Relaxed surfaces of Pr4Mn8C4Si3Ge (P4mm)

Miller indices refer to the conventional cell with roughly a = 5.6 Å, c = 10.4 Å. A slab's termination, or an adsorbate's site, needn't be the most stable one. Unless it was free, the lattice is the bulk crystal's, which may come from another functional.

A (001) slab (8 C, 2 Ge, 16 Mn, 8 Pr and 6 Si atoms, net moment 1.2 μB), relaxed in r2SCAN with the first 20 atoms held:
40
Lattice="7.9975 0 0 0 7.9975 0 0 0 25.2435" pbc="T T F"
Si 0 0 10.843
Si 3.999 3.999 10.843
Pr 1.999 1.999 12.016
Pr 5.998 1.999 12.016
Pr 1.999 5.998 12.016
Pr 5.998 5.998 12.016
Si 0 0 13.213
Si 3.999 3.999 13.213
Mn 1.947 0 14.776
Mn 6.051 0 14.776
Mn 0 1.947 14.776
C 1.999 1.999 14.763
C 5.998 1.999 14.763
Mn 3.999 2.052 14.776
Mn 2.052 3.999 14.776
Mn 5.945 3.999 14.776
Mn 3.999 5.945 14.776
C 1.999 5.998 14.763
C 5.998 5.998 14.763
Mn 0 6.051 14.776
Ge 3.999 0 7.824
Ge 0 3.999 7.825
Mn 1.972 0 9.29
Mn 6.026 0 9.29
Mn 0 1.971 9.289
C 2 1.998 9.321
Mn 3.999 2.027 9.29
C 5.997 1.998 9.321
Mn 2.028 3.999 9.289
Mn 5.969 3.999 9.289
Mn 0 6.027 9.289
C 2 5.999 9.321
Mn 3.999 5.97 9.29
C 5.997 5.999 9.321
Si 3.999 0 16.316
Si 0 3.999 16.321
Pr 2.005 1.994 17.298
Pr 5.992 1.994 17.298
Pr 2.005 6.004 17.298
Pr 5.992 6.004 17.298

A (001) slab (16 C, 4 Ge, 32 Mn, 16 Pr and 12 Si atoms, net moment 0.1 μB), relaxed in r2SCAN with the first 36 atoms held:
80
Lattice="7.9975 0 0 0 15.9951 0 0 0 26.4916" pbc="T T F"
Pr 1.999 1.999 12.016
Pr 5.998 1.999 12.016
Pr 1.999 5.998 12.016
Pr 5.998 5.998 12.016
Pr 1.999 9.997 12.016
Pr 5.998 9.997 12.016
Pr 1.999 13.996 12.016
Pr 5.998 13.996 12.016
Si 0 0 13.213
Si 3.999 3.999 13.213
Si 0 7.998 13.213
Si 3.999 11.996 13.213
Mn 1.947 0 14.776
Mn 6.051 0 14.776
Mn 0 1.947 14.776
C 1.999 1.999 14.763
C 5.998 1.999 14.763
Mn 3.999 2.052 14.776
Mn 2.052 3.999 14.776
Mn 5.945 3.999 14.776
Mn 3.999 5.945 14.776
C 1.999 5.998 14.763
C 5.998 5.998 14.763
Mn 0 6.051 14.776
Mn 1.947 7.998 14.776
Mn 6.051 7.998 14.776
Mn 0 9.944 14.776
C 1.999 9.997 14.763
Mn 3.999 10.05 14.776
C 5.998 9.997 14.763
Mn 2.052 11.996 14.776
Mn 5.945 11.996 14.776
Mn 3.999 13.943 14.776
Mn 0 14.048 14.776
C 1.999 13.996 14.763
C 5.998 13.996 14.763
Ge 3.999 0 7.785
Ge 0 11.996 7.785
Mn 3.999 2.019 9.235
C 2 5.995 9.246
C 5.998 5.995 9.246
Mn 0 9.973 9.232
Mn 0 1.945 9.346
C 1.964 2.02 9.263
C 6.033 2.02 9.263
Mn 2.017 3.993 9.341
Mn 5.981 3.993 9.341
Mn 0 6.032 9.342
Mn 3.999 5.959 9.334
Mn 1.98 7.998 9.34
Mn 6.018 7.998 9.34
C 2.036 9.97 9.258
Mn 3.999 10.044 9.346
C 5.962 9.97 9.258
Mn 2.024 12.001 9.256
Mn 5.974 12.001 9.256
Mn 0 14.016 9.255
C 1.999 13.994 9.298
Mn 3.999 13.978 9.26
C 5.999 13.994 9.298
Mn 1.978 15.986 9.259
Mn 6.02 15.986 9.259
Si 3.999 3.974 10.789
Si 0 8.023 10.782
Si 3.999 12.015 10.776
Si 0 15.973 10.781
Si 3.999 -0.002 16.199
Si 0 3.999 16.201
Si 3.999 7.999 16.306
Si 0 11.997 16.302
Pr 1.924 6.007 17.33
Pr 6.074 6.007 17.33
Pr 1.998 9.995 17.282
Pr 5.999 9.995 17.282
Pr 2.082 13.979 17.335
Pr 5.916 13.979 17.335
Pr 2.002 2.004 17.399
Pr 5.996 2.004 17.399
Ge 3.999 0.006 18.635
Ge 0 3.99 18.637
